Relaxed structures: R-3m MoB2(01-12) on I41/a HfGeO4(112)

2 cells of MoB2(01-12) on 1 of HfGeO4(112), with [2-1-10] along [11-1]; the film is strained by +3.8% and −4.6% in the plane and +0.5% along its normal. The learned potential PET-MAD placed the film on the substrate, for up to three pairs of terminations. DFT then relaxed up to 6 Å on each side of the interface, with the rest of the substrate held and the rest of the film rigid, and the same atoms of each slab alone.

The interface (40 B, 14 Ge, 14 Hf, 20 Mo and 56 O atoms), relaxed in r2SCAN+rVV10:
144
Lattice="6.2493 0 0 0 6.8527 0 0 0 46.08" pbc="T T F"
O 2.695 5.784 6.761
O 4.712 3.279 7.03
O 2.474 1.771 7.204
O 5.192 0.227 7.386
O 0.428 4.764 7.741
Ge 4.273 1.759 7.752
Hf 4.267 5.142 7.806
Hf 1.325 6.735 7.872
Ge 1.375 3.243 7.953
O 0.533 1.866 8.613
O 2.748 3.931 8.777
O 3.033 6.616 9.032
O 4.401 2.028 9.549
O 4.696 4.81 9.909
O 0.507 6.568 9.895
O 0.866 3.599 10.528
Hf 6.183 1.688 10.688
Ge 6.217 5.102 10.736
Ge 3.097 0.02 10.761
Hf 3.118 3.423 10.75
O 2.163 1.508 10.932
O 4.657 0.341 11.522
O 2.57 5.347 11.482
O 4.883 3.101 11.856
O 0.089 5.466 12.467
O 0.308 1.386 12.802
O 2.402 3.226 12.847
O 2.761 0.2 13.393
Hf 4.984 0 13.594
Ge 1.86 1.713 13.594
Ge 4.984 3.426 13.594
Hf 1.86 5.139 13.594
O 4.083 4.939 13.793
O 4.442 1.913 14.34
O 0.287 3.753 14.385
O 0.506 6.526 14.72
O 1.967 2.04 15.332
O 2.187 4.813 15.667
O 4.281 6.652 15.712
O 4.639 3.627 16.259
Ge 0.614 0 16.459
Hf 3.738 1.713 16.459
Hf 0.614 3.426 16.459
Ge 3.738 5.139 16.459
O 5.962 1.513 16.659
O 0.071 5.34 17.206
O 2.165 0.327 17.251
O 2.385 3.099 17.586
O 3.846 5.466 18.198
O 4.065 1.386 18.532
O 6.16 3.226 18.578
O 0.269 0.2 19.124
Hf 2.492 0 19.324
Ge 5.617 1.713 19.324
Ge 2.492 3.426 19.324
Hf 5.617 5.139 19.324
O 1.591 4.939 19.524
O 1.949 1.913 20.071
O 4.044 3.753 20.116
O 4.263 6.526 20.451
O 5.727 2.047 21.057
O 5.931 4.838 21.407
O 1.793 6.644 21.465
O 2.139 3.646 22.012
Hf 1.255 1.714 22.207
Hf 4.349 3.41 22.188
Ge 1.225 5.147 22.208
Ge 4.334 6.851 22.186
O 3.464 1.52 22.352
O 5.879 0.341 22.977
O 3.815 5.349 22.985
O 6.132 3.141 23.282
O 1.317 5.474 23.964
O 1.591 1.303 24.219
O 3.685 3.2 24.351
Hf 6.197 0.073 25.03
O 3.991 0.18 25
Ge 6.232 3.561 24.974
Hf 3.126 5.063 25.056
Ge 3.018 1.708 25.314
O 5.304 5.007 25.366
O 5.773 2.017 25.748
O 1.551 3.77 25.726
O 1.416 6.738 26.512
Mo 1.572 2.452 27.47
Mo 4.724 2.369 27.585
B 1.532 0.2 27.926
B 3.144 4.002 27.902
B 0.006 3.969 28.014
B 4.687 0.366 28.333
B 1.57 4.316 28.615
B 4.689 4.279 28.639
B 0.054 1.057 28.688
B 3.075 1.072 28.663
Mo 3.13 5.816 29.29
Mo 6.235 5.803 29.316
Mo 3.09 2.964 29.985
Mo 6.242 2.958 30.027
B 1.552 4.582 30.458
B 4.672 4.561 30.468
B 0 0.88 30.584
B 3.099 0.89 30.561
B 1.546 1.7 31.239
B 4.668 1.697 31.223
B 3.113 4.802 31.323
B 6.237 4.811 31.332
Mo 1.567 6.45 31.791
Mo 4.658 6.455 31.802
Mo 1.551 3.591 32.552
Mo 4.676 3.591 32.552
B 3.113 5.207 33.028
B 6.238 5.207 33.028
B 1.551 1.494 33.109
B 4.676 1.494 33.109
B 3.114 2.314 33.784
B 6.239 2.314 33.784
B 1.551 5.456 33.867
B 4.675 5.456 33.867
Mo 3.113 0.219 34.343
Mo 6.237 0.219 34.343
Mo 3.115 4.204 35.095
Mo 6.239 4.204 35.095
B 3.113 2.099 35.643
B 6.238 2.099 35.643
B 1.551 5.842 35.573
B 4.675 5.842 35.573
B 1.551 2.903 36.27
B 4.676 2.903 36.27
B 3.112 6.076 36.44
B 6.237 6.076 36.44
Mo 1.55 0.828 36.884
Mo 4.675 0.828 36.884
Mo 1.553 4.799 37.578
Mo 4.677 4.799 37.578
B 1.549 2.706 38.281
B 4.674 2.706 38.281
B 3.112 6.29 38.304
B 6.237 6.29 38.304
B 3.112 3.405 38.524
B 6.237 3.405 38.524
B 1.55 6.644 38.974
B 4.674 6.644 38.974
Mo 3.113 1.364 39.292
Mo 6.237 1.364 39.292

The strained slab of R-3m MoB2(01-12) alone (40 B and 20 Mo atoms), relaxed in r2SCAN+rVV10:
60
Lattice="6.2493 0 0 0 6.8527 0 0 0 25.6" pbc="T T F"
Mo 1.394 2.374 6.984
Mo 4.519 2.374 6.984
B 2.956 4 7.221
B 6.081 4 7.221
B 1.394 0.334 7.743
B 4.519 0.334 7.744
B 1.394 4.346 7.86
B 4.519 4.346 7.86
B 2.956 1.048 7.961
B 6.081 1.048 7.961
Mo 2.956 5.799 8.66
Mo 6.081 5.799 8.66
Mo 2.957 2.933 9.344
Mo 6.081 2.933 9.344
B 1.394 4.541 9.803
B 4.519 4.541 9.803
B 2.957 0.879 9.972
B 6.081 0.879 9.972
B 1.394 1.685 10.592
B 4.519 1.685 10.592
B 2.956 4.779 10.669
B 6.081 4.779 10.669
Mo 1.394 6.432 11.153
Mo 4.519 6.432 11.153
Mo 1.394 3.573 11.908
Mo 4.519 3.573 11.908
B 2.956 5.189 12.384
B 6.081 5.189 12.384
B 1.395 1.476 12.464
B 4.519 1.476 12.464
B 2.957 2.296 13.14
B 6.082 2.296 13.14
B 1.394 5.439 13.222
B 4.519 5.439 13.222
Mo 2.956 0.201 13.698
Mo 6.08 0.201 13.698
Mo 2.958 4.186 14.451
Mo 6.082 4.186 14.451
B 1.394 5.824 14.928
B 4.519 5.824 14.928
B 2.956 2.081 14.999
B 6.081 2.081 14.999
B 1.394 2.886 15.626
B 4.519 2.886 15.626
B 2.955 6.058 15.795
B 6.08 6.058 15.795
Mo 1.394 0.81 16.24
Mo 4.518 0.81 16.24
Mo 1.396 4.781 16.933
Mo 4.521 4.781 16.933
B 1.392 2.688 17.636
B 4.517 2.688 17.636
B 2.955 6.272 17.66
B 6.08 6.272 17.66
B 2.956 3.387 17.88
B 6.08 3.387 17.88
B 1.393 6.626 18.329
B 4.518 6.626 18.329
Mo 2.956 1.346 18.648
Mo 6.08 1.346 18.648
